Relaxed crystal structures

VO2 (P21/c), relaxed in HSE06:
{"group": "P2_1/c", "cell": {"a": 5.232, "b": 5.262, "c": 5.415, "beta": 118.11}, "sites": [["V", "4e", 0.2466, 0.1051, 0.2673], ["O", "4e", 0.0331, 0.105, 0.8161], ["O", "4e", 0.4465, 0.1382, 0.6509]]}

VO2 (P4/nmm), relaxed in HSE06:
{"group": "P4/nmm", "origin": 2, "cell": {"a": 3.728, "c": 6.51}, "sites": [["V", "2c", 0.25, 0.25, 0.1154], ["O", "2a", 0.75, 0.25, 0], ["O", "2c", 0.25, 0.25, 0.3527]]}

TaVO4 (I-4m2), relaxed in HSE06:
{"group": "I-4m2", "cell": {"a": 3.885, "c": 9.688}, "sites": [["Ta", "2a", 0, 0, 0], ["V", "2c", 0, 0.5, 0.25], ["O", "4e", 0, 0, 0.2042], ["O", "4f", 0, 0.5, 0.0354]]}

Ta2VO6 (I41/amd), relaxed in HSE06:
{"group": "I4_1/amd", "origin": 1, "cell": {"a": 3.941, "c": 29.133}, "sites": [["V", "4a", 0, 0, 0], ["Ta", "8e", 0, 0, 0.3295], ["O", "8e", 0, 0, 0.0752], ["O", "8e", 0, 0, 0.2657], ["O", "8e", 0, 0, 0.4039]]}

NpV2O6 (C2/m), relaxed in HSE06:
{"group": "C2/m", "cell": {"a": 9.622, "b": 3.732, "c": 6.827, "beta": 117.67}, "sites": [["Np", "2a", 0, 0, 0], ["V", "4i", 0.8192, 0, 0.3857], ["O", "4i", 0.9683, 0, 0.3081], ["O", "4i", 0.65, 0, 0.1073], ["O", "4i", 0.2687, 0, 0.3988]]}
